Relaxed structures from a DFT study of Ni on Ru's site at the I2 stacking fault on (0001) in Ru (P63/mmc)

They can include metastable forms and reference structures, such as a clean host or a free molecule. Learned potentials proposed many of the starting structures, and made any amorphous part.

A guest at one site (NiRu143), relaxed in r2SCAN:
144
Lattice="8.1128 -4.6839 0 0 9.3679 0 -1.3521 -0.7807 25.6536" pbc="T T T"
Ru 6.763 -3.903 2.09
Ru 2.706 -1.56 2.089
Ru 5.41 -1.561 2.093
Ru 1.353 0.781 2.099
Ru 4.057 0.781 2.09
Ru 6.762 0.781 2.092
Ru 0.002 3.123 2.089
Ru 2.705 3.123 2.09
Ru 5.409 3.123 2.091
Ru 1.354 5.466 2.093
Ru 4.058 5.465 2.092
Ru 0.001 7.808 2.09
Ru 4.06 -2.34 4.227
Ru 6.764 -2.34 4.233
Ru 0.003 0.002 4.224
Ru 2.708 0.002 4.225
Ru 5.412 0.002 4.226
Ru 1.356 2.344 4.225
Ru 4.06 2.344 4.234
Ru 6.764 2.344 4.227
Ru 0.003 4.686 4.227
Ru 2.708 4.686 4.226
Ru 5.412 4.686 4.227
Ru 1.356 7.028 4.233
Ru 6.766 -3.907 6.366
Ru 2.706 -1.556 6.364
Ru 5.41 -1.562 6.371
Ru 1.352 0.781 6.366
Ru 4.052 0.776 6.367
Ru 6.761 0.781 6.366
Ru 0.006 3.121 6.364
Ru 2.699 3.121 6.367
Ru 5.408 3.122 6.369
Ru 1.352 5.466 6.371
Ru 4.057 5.465 6.366
Ru -0.001 7.813 6.366
Ru 4.058 -2.342 8.474
Ru 6.768 -2.345 8.481
Ru 0.016 0.009 8.487
Ru 2.69 0.01 8.488
Ru 5.412 0.001 8.473
Ru 1.354 2.324 8.488
Ru 4.053 2.34 8.48
Ru 6.762 2.342 8.473
Ru 0.001 4.686 8.474
Ru 2.707 4.687 8.473
Ru 5.409 4.685 8.473
Ru 1.353 7.033 8.481
Ru 6.741 -3.915 10.61
Ru 2.704 -1.571 10.609
Ru 5.396 -1.566 10.608
Ni 1.345 0.776 10.627
Ru 4.054 0.769 10.61
Ru 6.751 0.776 10.601
Ru -0.008 3.127 10.609
Ru 2.693 3.126 10.61
Ru 5.401 3.118 10.608
Ru 1.342 5.456 10.608
Ru 4.048 5.458 10.601
Ru -0.019 7.796 10.61
Ru 5.421 -3.118 12.837
Ru 1.36 -0.777 12.823
Ru 4.061 -0.772 12.828
Ru 6.772 -0.776 12.838
Ru 0.007 1.567 12.823
Ru 2.715 1.568 12.824
Ru 5.418 1.565 12.838
Ru 1.362 3.903 12.828
Ru 4.064 3.909 12.838
Ru 6.777 3.913 12.83
Ru 0.01 6.254 12.837
Ru 2.714 6.252 12.838
Ru 4.057 -2.342 14.968
Ru 6.765 -2.346 14.955
Ru 0.002 0.001 14.962
Ru 2.7 0.001 14.961
Ru 5.408 -0.003 14.969
Ru 1.351 2.338 14.961
Ru 4.049 2.338 14.956
Ru 6.757 2.342 14.968
Ru 0 4.685 14.968
Ru 2.701 4.685 14.969
Ru 5.406 4.681 14.968
Ru 1.351 7.032 14.955
Ru 5.41 -3.122 17.079
Ru 1.352 -0.78 17.079
Ru 4.055 -0.78 17.076
Ru 6.761 -0.781 17.079
Ru 0.001 1.56 17.079
Ru 2.703 1.56 17.078
Ru 5.407 1.561 17.079
Ru 1.352 3.902 17.076
Ru 4.055 3.903 17.079
Ru 6.762 3.904 17.076
Ru 0.001 6.246 17.079
Ru 2.704 6.246 17.079
Ru 4.053 -2.344 19.219
Ru 6.757 -2.344 19.217
Ru -0.004 -0.002 19.221
Ru 2.701 -0.002 19.219
Ru 5.405 -0.003 19.22
Ru 1.349 2.34 19.219
Ru 4.053 2.34 19.216
Ru 6.757 2.34 19.219
Ru -0.003 4.682 19.219
Ru 2.7 4.682 19.22
Ru 5.406 4.682 19.219
Ru 1.349 7.024 19.217
Ru 5.407 -3.124 21.355
Ru 1.351 -0.781 21.355
Ru 4.055 -0.781 21.351
Ru 6.759 -0.781 21.353
Ru -0.001 1.561 21.355
Ru 2.703 1.561 21.356
Ru 5.407 1.56 21.353
Ru 1.351 3.902 21.351
Ru 4.055 3.903 21.353
Ru 6.76 3.903 21.352
Ru -0.002 6.245 21.355
Ru 2.703 6.244 21.353
Ru 4.054 -2.343 23.485
Ru 6.758 -2.343 23.483
Ru -0.003 -0.002 23.488
Ru 2.702 -0.001 23.485
Ru 5.406 -0.002 23.485
Ru 1.35 2.341 23.485
Ru 4.054 2.341 23.483
Ru 6.758 2.341 23.484
Ru -0.002 4.683 23.485
Ru 2.701 4.683 23.485
Ru 5.406 4.683 23.484
Ru 1.35 7.024 23.483
Ru 2.706 -3.122 25.615
Ru 5.411 -3.122 25.616
Ru -1.35 -0.779 25.611
Ru 1.355 -0.78 25.613
Ru 4.059 -0.779 25.614
Ru 0.002 1.563 25.613
Ru 2.706 1.562 25.617
Ru 5.411 1.562 25.615
Ru -1.35 3.904 25.615
Ru 1.355 3.905 25.614
Ru 4.059 3.905 25.615
Ru 0.002 6.246 25.616

A guest at one site (NiRu143), relaxed in r2SCAN:
144
Lattice="8.1128 -4.6839 0 0 9.3679 0 -1.3521 -0.7807 25.6536" pbc="T T T"
Ru 6.761 -3.903 2.092
Ru 2.705 -1.56 2.099
Ru 5.41 -1.56 2.093
Ru 1.354 0.782 2.091
Ru 4.058 0.781 2.092
Ru 6.762 0.782 2.091
Ru 0.002 3.122 2.099
Ru 2.705 3.123 2.092
Ru 5.411 3.124 2.099
Ru 1.354 5.466 2.093
Ru 4.058 5.465 2.091
Ru 0.001 7.807 2.092
Ru 4.059 -2.34 4.231
Ru 6.762 -2.342 4.226
Ru 0.004 0.002 4.231
Ru 2.707 0.006 4.227
Ru 5.412 0.002 4.228
Ru 1.358 2.342 4.227
Ru 4.061 2.344 4.231
Ru 6.767 2.342 4.228
Ru 0.003 4.685 4.231
Ru 2.708 4.686 4.228
Ru 5.412 4.689 4.228
Ru 1.353 7.027 4.226
Ru 6.776 -3.913 6.355
Ru 2.701 -1.56 6.365
Ru 5.409 -1.56 6.366
Ru 1.338 0.772 6.356
Ru 4.057 0.78 6.366
Ru 6.76 0.781 6.366
Ru 0 3.119 6.365
Ru 2.704 3.124 6.366
Ru 5.412 3.125 6.366
Ru 1.353 5.464 6.366
Ru 4.056 5.464 6.366
Ru -0.001 7.825 6.355
Ru 6.77 -2.353 8.474
Ru 4.058 -2.34 8.475
Ni 0 0 8.481
Ru 2.691 0 8.474
Ru 5.41 0.001 8.473
Ru 1.345 2.331 8.474
Ru 4.058 2.343 8.475
Ru 6.77 2.357 8.475
Ru 0.002 4.684 8.475
Ru 2.706 4.685 8.473
Ru 5.426 4.684 8.475
Ru 1.347 7.04 8.474
Ru 6.753 -3.908 10.616
Ru 2.694 -1.568 10.6
Ru 5.402 -1.568 10.604
Ru 1.345 0.777 10.616
Ru 4.045 0.776 10.604
Ru 6.752 0.777 10.605
Ru -0.011 3.117 10.6
Ru 2.694 3.116 10.604
Ru 5.397 3.116 10.6
Ru 1.343 5.462 10.604
Ru 4.049 5.459 10.605
Ru -0.008 7.802 10.616
Ru 5.43 -3.128 12.812
Ru 1.36 -0.774 12.837
Ru 4.069 -0.779 12.835
Ru 6.771 -0.769 12.834
Ru 0.01 1.565 12.837
Ru 2.696 1.556 12.81
Ru 5.414 1.564 12.834
Ru 1.36 3.914 12.835
Ru 4.061 3.906 12.834
Ru 6.77 3.909 12.839
Ru 2.719 6.248 12.834
Ru 0.006 6.266 12.812
Ru 4.053 -2.342 14.969
Ru 6.757 -2.343 14.966
Ru -0.001 -0.001 14.971
Ru 2.703 0 14.966
Ru 5.407 -0.001 14.962
Ru 1.352 2.341 14.966
Ru 4.055 2.341 14.97
Ru 6.76 2.34 14.966
Ru -0.002 4.681 14.969
Ru 2.703 4.683 14.962
Ru 5.406 4.684 14.966
Ru 1.349 7.023 14.966
Ru 5.408 -3.122 17.079
Ru 1.352 -0.781 17.079
Ru 4.057 -0.781 17.082
Ru 6.761 -0.78 17.081
Ru -0.001 1.562 17.079
Ru 2.705 1.562 17.078
Ru 5.408 1.561 17.08
Ru 1.351 3.904 17.082
Ru 4.056 3.903 17.08
Ru 6.759 3.902 17.081
Ru 0 6.244 17.079
Ru 2.705 6.245 17.081
Ru 4.053 -2.344 19.221
Ru 6.757 -2.344 19.222
Ru -0.004 -0.002 19.219
Ru 2.7 -0.002 19.219
Ru 5.405 -0.002 19.215
Ru 1.349 2.34 19.219
Ru 4.053 2.34 19.222
Ru 6.757 2.341 19.22
Ru -0.004 4.682 19.221
Ru 2.701 4.682 19.215
Ru 5.406 4.681 19.22
Ru 1.349 7.024 19.222
Ru 5.407 -3.123 21.353
Ru 1.351 -0.781 21.355
Ru 4.056 -0.781 21.356
Ru 6.759 -0.782 21.355
Ru -0.001 1.561 21.355
Ru 2.703 1.561 21.353
Ru 5.407 1.56 21.355
Ru 1.351 3.903 21.356
Ru 4.055 3.903 21.355
Ru 6.76 3.903 21.362
Ru -0.001 6.245 21.353
Ru 2.703 6.244 21.355
Ru 4.054 -2.343 23.487
Ru 6.758 -2.343 23.487
Ru -0.001 -0.001 23.483
Ru 2.702 -0.001 23.486
Ru 5.406 -0.001 23.485
Ru 1.35 2.341 23.486
Ru 4.055 2.341 23.488
Ru 6.758 2.34 23.483
Ru -0.002 4.682 23.487
Ru 2.702 4.683 23.485
Ru 5.406 4.683 23.483
Ru 1.35 7.024 23.487
Ru 2.706 -3.121 25.617
Ru 5.411 -3.122 25.612
Ru -1.35 -0.779 25.62
Ru 1.354 -0.779 25.613
Ru 4.059 -0.779 25.617
Ru 0.003 1.562 25.613
Ru 2.707 1.563 25.616
Ru 5.411 1.563 25.613
Ru -1.35 3.904 25.617
Ru 1.355 3.905 25.617
Ru 4.059 3.905 25.613
Ru 0.002 6.247 25.612

A guest at one site (NiRu143), relaxed in r2SCAN:
144
Lattice="8.1128 -4.6839 0 0 9.3679 0 -1.3521 -0.7807 25.6536" pbc="T T T"
Ru 6.764 -3.906 2.096
Ru 2.707 -1.557 2.095
Ru 5.411 -1.561 2.096
Ru 1.353 0.781 2.093
Ru 4.057 0.778 2.095
Ru 6.762 0.782 2.093
Ru 0.005 3.123 2.095
Ru 2.702 3.124 2.095
Ru 5.409 3.123 2.095
Ru 1.354 5.467 2.096
Ru 4.058 5.465 2.093
Ru 0 7.811 2.096
Ru 4.062 -2.342 4.225
Ru 6.766 -2.341 4.228
Ru 0.019 0.011 4.224
Ru 2.693 0.011 4.223
Ru 5.414 0.002 4.226
Ru 1.356 2.326 4.223
Ru 4.059 2.343 4.228
Ru 6.762 2.343 4.226
Ru 0.003 4.688 4.225
Ru 2.709 4.688 4.226
Ru 5.41 4.685 4.226
Ru 1.356 7.03 4.228
Ru 6.77 -3.903 6.362
Ru 2.701 -1.555 6.363
Ru 5.408 -1.561 6.362
Ni 1.353 0.781 6.354
Ru 4.047 0.781 6.362
Ru 6.761 0.781 6.361
Ru 0.004 3.116 6.363
Ru 2.7 3.114 6.362
Ru 5.409 3.123 6.362
Ru 1.352 5.464 6.362
Ru 4.056 5.465 6.361
Ru 0.005 7.814 6.362
Ru 4.06 -2.343 8.471
Ru 6.763 -2.341 8.469
Ru 0.021 0.012 8.472
Ru 2.683 0.014 8.473
Ru 5.412 -0.001 8.471
Ru 1.354 2.317 8.473
Ru 4.057 2.343 8.468
Ru 6.76 2.341 8.472
Ru 0.001 4.688 8.471
Ru 2.705 4.687 8.471
Ru 5.407 4.684 8.472
Ru 1.354 7.028 8.469
Ru 6.754 -3.917 10.599
Ru 2.701 -1.56 10.601
Ru 5.398 -1.565 10.6
Ru 1.34 0.774 10.611
Ru 4.046 0.766 10.597
Ru 6.749 0.774 10.604
Ru -0.001 3.12 10.601
Ru 2.686 3.121 10.597
Ru 5.401 3.118 10.603
Ru 1.343 5.457 10.6
Ru 4.045 5.458 10.604
Ru -0.016 7.808 10.599
Ru 5.421 -3.117 12.834
Ru 1.363 -0.782 12.836
Ru 4.064 -0.775 12.831
Ru 6.772 -0.778 12.834
Ru 0.004 1.571 12.836
Ru 2.72 1.57 12.837
Ru 5.415 1.568 12.833
Ru 1.361 3.907 12.831
Ru 4.065 3.905 12.833
Ru 6.769 3.908 12.832
Ru 0.011 6.253 12.834
Ru 2.712 6.254 12.834
Ru 4.055 -2.343 14.968
Ru 6.759 -2.343 14.968
Ru -0.001 -0.001 14.967
Ru 2.703 -0.001 14.966
Ru 5.407 -0.001 14.969
Ru 1.351 2.341 14.966
Ru 4.055 2.341 14.968
Ru 6.759 2.341 14.968
Ru -0.001 4.683 14.968
Ru 2.702 4.683 14.969
Ru 5.407 4.683 14.968
Ru 1.351 7.025 14.968
Ru 5.408 -3.123 17.082
Ru 1.351 -0.78 17.081
Ru 4.056 -0.781 17.08
Ru 6.761 -0.78 17.081
Ru 0 1.56 17.081
Ru 2.704 1.561 17.081
Ru 5.409 1.561 17.081
Ru 1.352 3.903 17.08
Ru 4.056 3.904 17.081
Ru 6.761 3.904 17.08
Ru -0.001 6.246 17.082
Ru 2.705 6.245 17.081
Ru 4.053 -2.344 19.222
Ru 6.757 -2.344 19.22
Ru -0.004 -0.002 19.226
Ru 2.701 -0.002 19.221
Ru 5.405 -0.002 19.222
Ru 1.349 2.34 19.221
Ru 4.053 2.34 19.221
Ru 6.757 2.34 19.221
Ru -0.003 4.682 19.222
Ru 2.701 4.682 19.222
Ru 5.405 4.681 19.221
Ru 1.349 7.024 19.22
Ru 5.407 -3.123 21.357
Ru 1.351 -0.781 21.355
Ru 4.055 -0.781 21.357
Ru 6.759 -0.781 21.357
Ru -0.001 1.561 21.355
Ru 2.703 1.561 21.358
Ru 5.407 1.561 21.357
Ru 1.351 3.903 21.357
Ru 4.055 3.903 21.357
Ru 6.759 3.903 21.355
Ru -0.001 6.244 21.357
Ru 2.703 6.244 21.357
Ru 4.055 -2.343 23.488
Ru 6.759 -2.343 23.484
Ru -0.002 -0.001 23.49
Ru 2.702 -0.002 23.485
Ru 5.406 -0.001 23.487
Ru 1.349 2.341 23.485
Ru 4.054 2.341 23.488
Ru 6.758 2.341 23.485
Ru -0.002 4.683 23.488
Ru 2.702 4.683 23.487
Ru 5.407 4.682 23.485
Ru 1.35 7.025 23.484
Ru 2.706 -3.121 25.617
Ru 5.412 -3.122 25.62
Ru -1.35 -0.78 25.615
Ru 1.355 -0.78 25.615
Ru 4.058 -0.779 25.617
Ru 0.002 1.563 25.615
Ru 2.706 1.562 25.62
Ru 5.412 1.563 25.617
Ru -1.35 3.904 25.617
Ru 1.355 3.904 25.617
Ru 4.059 3.905 25.617
Ru 0.003 6.247 25.62

A guest at one site (NiRu143), relaxed in r2SCAN:
144
Lattice="8.1128 -4.6839 0 0 9.3679 0 -1.3521 -0.7807 25.6536" pbc="T T T"
Ru 6.772 -3.901 2.089
Ru 2.7 -1.553 2.089
Ru 5.41 -1.56 2.089
Ni 1.354 0.782 2.091
Ru 4.047 0.782 2.089
Ru 6.762 0.782 2.089
Ru 0.005 3.115 2.089
Ru 2.701 3.114 2.089
Ru 5.411 3.124 2.089
Ru 1.354 5.465 2.089
Ru 4.058 5.465 2.089
Ru 0.008 7.816 2.089
Ru 4.061 -2.341 4.22
Ru 6.767 -2.341 4.218
Ru 0.018 0.01 4.224
Ru 2.693 0.011 4.224
Ru 5.414 0.002 4.22
Ru 1.356 2.327 4.224
Ru 4.058 2.343 4.217
Ru 6.764 2.343 4.22
Ru 0.003 4.687 4.22
Ru 2.709 4.687 4.22
Ru 5.411 4.686 4.22
Ru 1.356 7.031 4.218
Ru 6.763 -3.905 6.357
Ru 2.706 -1.559 6.358
Ru 5.41 -1.562 6.353
Ru 1.352 0.781 6.357
Ru 4.055 0.778 6.357
Ru 6.761 0.781 6.358
Ru 0.003 3.123 6.358
Ru 2.702 3.123 6.357
Ru 5.408 3.122 6.354
Ru 1.352 5.466 6.353
Ru 4.057 5.465 6.358
Ru -0.001 7.81 6.357
Ru 4.058 -2.341 8.471
Ru 6.763 -2.341 8.466
Ru 0.001 0.001 8.472
Ru 2.706 0.001 8.473
Ru 5.41 0.001 8.471
Ru 1.354 2.343 8.473
Ru 4.058 2.343 8.466
Ru 6.763 2.343 8.471
Ru 0.002 4.685 8.471
Ru 2.706 4.684 8.471
Ru 5.411 4.686 8.471
Ru 1.354 7.027 8.466
Ru 6.753 -3.911 10.607
Ru 2.696 -1.566 10.608
Ru 5.399 -1.566 10.603
Ru 1.343 0.775 10.602
Ru 4.048 0.774 10.607
Ru 6.75 0.774 10.603
Ru -0.008 3.118 10.608
Ru 2.694 3.119 10.607
Ru 5.399 3.117 10.604
Ru 1.344 5.459 10.603
Ru 4.046 5.459 10.603
Ru -0.01 7.803 10.607
Ru 5.419 -3.118 12.837
Ru 1.363 -0.778 12.836
Ru 4.065 -0.776 12.834
Ru 6.772 -0.776 12.835
Ru 0.008 1.569 12.836
Ru 2.714 1.567 12.838
Ru 5.417 1.567 12.835
Ru 1.361 3.908 12.834
Ru 4.066 3.908 12.835
Ru 6.769 3.908 12.833
Ru 0.009 6.252 12.837
Ru 2.714 6.252 12.835
Ru 4.055 -2.343 14.97
Ru 6.759 -2.343 14.969
Ru -0.002 -0.001 14.973
Ru 2.703 -0.001 14.97
Ru 5.407 -0.001 14.97
Ru 1.351 2.341 14.97
Ru 4.054 2.341 14.97
Ru 6.759 2.341 14.97
Ru -0.002 4.683 14.97
Ru 2.702 4.683 14.97
Ru 5.407 4.683 14.97
Ru 1.35 7.025 14.969
Ru 5.408 -3.123 17.085
Ru 1.352 -0.781 17.081
Ru 4.056 -0.781 17.084
Ru 6.76 -0.781 17.084
Ru 0 1.561 17.081
Ru 2.704 1.561 17.085
Ru 5.409 1.56 17.084
Ru 1.352 3.903 17.084
Ru 4.056 3.904 17.084
Ru 6.76 3.903 17.081
Ru -0.001 6.245 17.085
Ru 2.704 6.245 17.084
Ru 4.053 -2.344 19.225
Ru 6.757 -2.344 19.22
Ru -0.004 -0.002 19.229
Ru 2.7 -0.003 19.221
Ru 5.405 -0.002 19.225
Ru 1.348 2.34 19.221
Ru 4.052 2.34 19.224
Ru 6.757 2.341 19.221
Ru -0.004 4.682 19.225
Ru 2.701 4.682 19.225
Ru 5.405 4.681 19.221
Ru 1.348 7.024 19.22
Ru 5.408 -3.124 21.364
Ru 1.351 -0.782 21.357
Ru 4.055 -0.781 21.358
Ru 6.759 -0.782 21.359
Ru -0.002 1.561 21.357
Ru 2.702 1.56 21.364
Ru 5.407 1.56 21.359
Ru 1.351 3.902 21.358
Ru 4.055 3.903 21.359
Ru 6.759 3.902 21.357
Ru -0.002 6.245 21.364
Ru 2.702 6.244 21.359
Ru 4.055 -2.344 23.492
Ru 6.761 -2.343 23.488
Ru -0.002 -0.001 23.489
Ru 2.701 -0.004 23.489
Ru 5.406 -0.001 23.489
Ru 1.347 2.341 23.489
Ru 4.053 2.34 23.492
Ru 6.757 2.343 23.489
Ru -0.002 4.683 23.492
Ru 2.702 4.682 23.489
Ru 5.408 4.68 23.489
Ru 1.352 7.027 23.488
Ru 2.708 -3.123 25.617
Ru 5.413 -3.123 25.618
Ru -1.336 -0.771 25.611
Ru 1.339 -0.771 25.612
Ru 4.06 -0.78 25.617
Ru 0.002 1.545 25.612
Ru 2.704 1.561 25.618
Ru 5.41 1.561 25.617
Ru -1.35 3.906 25.617
Ru 1.355 3.906 25.617
Ru 4.057 3.904 25.617
Ru 0.002 6.249 25.618

A guest at one site (NiRu143), relaxed in r2SCAN:
144
Lattice="8.1128 -4.6839 0 0 9.3679 0 -1.3521 -0.7807 25.6536" pbc="T T T"
Ru 6.778 -3.912 2.089
Ru 2.704 -1.559 2.084
Ru 5.409 -1.559 2.086
Ru 1.338 0.773 2.089
Ru 4.06 0.782 2.086
Ru 6.762 0.78 2.086
Ru 0.001 3.121 2.084
Ru 2.707 3.124 2.086
Ru 5.411 3.124 2.083
Ru 1.354 5.464 2.086
Ru 4.056 5.466 2.086
Ru 0.001 7.826 2.089
Ru 4.059 -2.339 4.215
Ru 6.762 -2.343 4.219
Ru 0.004 0.002 4.218
Ru 2.706 0.006 4.217
Ru 5.412 0.002 4.218
Ru 1.358 2.341 4.217
Ru 4.061 2.345 4.216
Ru 6.768 2.344 4.217
Ru 0.004 4.685 4.215
Ru 2.708 4.686 4.218
Ru 5.414 4.69 4.217
Ru 1.352 7.028 4.219
Ru 6.761 -3.903 6.359
Ru 2.705 -1.561 6.354
Ru 5.409 -1.561 6.358
Ru 1.353 0.781 6.36
Ru 4.057 0.78 6.358
Ru 6.761 0.781 6.358
Ru 0.001 3.123 6.354
Ru 2.704 3.123 6.358
Ru 5.41 3.123 6.354
Ru 1.353 5.465 6.358
Ru 4.057 5.464 6.358
Ru 0 7.807 6.359
Ru 4.057 -2.341 8.471
Ru 6.762 -2.342 8.474
Ru 0.002 0.001 8.469
Ru 2.705 0.002 8.474
Ru 5.41 0.001 8.471
Ru 1.354 2.342 8.474
Ru 4.059 2.343 8.471
Ru 6.763 2.343 8.474
Ru 0.002 4.684 8.471
Ru 2.706 4.685 8.471
Ru 5.411 4.686 8.474
Ru 1.353 7.027 8.474
Ru 6.75 -3.908 10.608
Ru 2.695 -1.567 10.604
Ru 5.4 -1.566 10.604
Ru 1.344 0.776 10.61
Ru 4.047 0.775 10.605
Ru 6.752 0.776 10.606
Ru -0.009 3.117 10.604
Ru 2.695 3.117 10.605
Ru 5.398 3.116 10.604
Ru 1.343 5.459 10.604
Ru 4.048 5.459 10.606
Ru -0.009 7.8 10.608
Ru 5.417 -3.118 12.836
Ru 1.361 -0.775 12.837
Ru 4.066 -0.774 12.838
Ru 6.769 -0.774 12.838
Ru 0.01 1.566 12.837
Ru 2.712 1.566 12.836
Ru 5.418 1.566 12.837
Ru 1.362 3.909 12.838
Ru 4.065 3.909 12.837
Ru 6.772 3.91 12.843
Ru 2.714 6.249 12.838
Ru 0.008 6.251 12.836
Ru 4.054 -2.343 14.972
Ru 6.759 -2.343 14.972
Ru -0.001 -0.001 14.97
Ru 2.703 -0.001 14.972
Ru 5.407 -0.001 14.971
Ru 1.351 2.341 14.972
Ru 4.055 2.341 14.973
Ru 6.759 2.341 14.969
Ru -0.002 4.682 14.972
Ru 2.702 4.683 14.971
Ru 5.407 4.683 14.969
Ru 1.351 7.025 14.972
Ru 5.408 -3.123 17.082
Ru 1.351 -0.781 17.083
Ru 4.056 -0.781 17.085
Ru 6.76 -0.782 17.086
Ru 0 1.561 17.083
Ru 2.705 1.562 17.085
Ru 5.409 1.561 17.083
Ru 1.352 3.903 17.085
Ru 4.056 3.903 17.083
Ru 6.76 3.903 17.089
Ru 0 6.245 17.082
Ru 2.703 6.245 17.086
Ru 4.053 -2.344 19.226
Ru 6.757 -2.345 19.23
Ru -0.003 -0.002 19.223
Ru 2.7 -0.002 19.225
Ru 5.405 -0.002 19.225
Ru 1.348 2.34 19.225
Ru 4.054 2.34 19.23
Ru 6.757 2.339 19.223
Ru -0.004 4.682 19.226
Ru 2.701 4.682 19.225
Ru 5.404 4.682 19.223
Ru 1.348 7.024 19.23
Ru 5.406 -3.126 21.36
Ru 1.349 -0.779 21.36
Ru 4.055 -0.781 21.359
Ru 6.759 -0.783 21.363
Ru 0 1.557 21.36
Ru 2.704 1.561 21.363
Ru 5.41 1.56 21.361
Ru 1.351 3.903 21.359
Ru 4.056 3.905 21.361
Ru 6.759 3.902 21.359
Ru -0.004 6.244 21.36
Ru 2.702 6.245 21.363
Ru 4.053 -2.342 23.488
Ru 6.758 -2.346 23.489
Ru -0.017 -0.01 23.484
Ru 2.704 -0.001 23.487
Ru 5.406 -0.003 23.487
Ru 1.351 2.342 23.487
Ru 4.056 2.342 23.489
Ru 6.758 2.359 23.484
Ru -0.002 4.681 23.488
Ru 2.7 4.683 23.487
Ru 5.422 4.673 23.484
Ru 1.347 7.026 23.489
Ru 2.707 -3.121 25.613
Ru 5.416 -3.128 25.613
Ni -1.35 -0.779 25.612
Ru 1.345 -0.78 25.613
Ru 4.059 -0.779 25.613
Ru -0.003 1.555 25.613
Ru 2.706 1.562 25.613
Ru 5.415 1.571 25.613
Ru -1.35 3.905 25.613
Ru 1.355 3.904 25.613
Ru 4.068 3.904 25.613
Ru -0.001 6.254 25.613
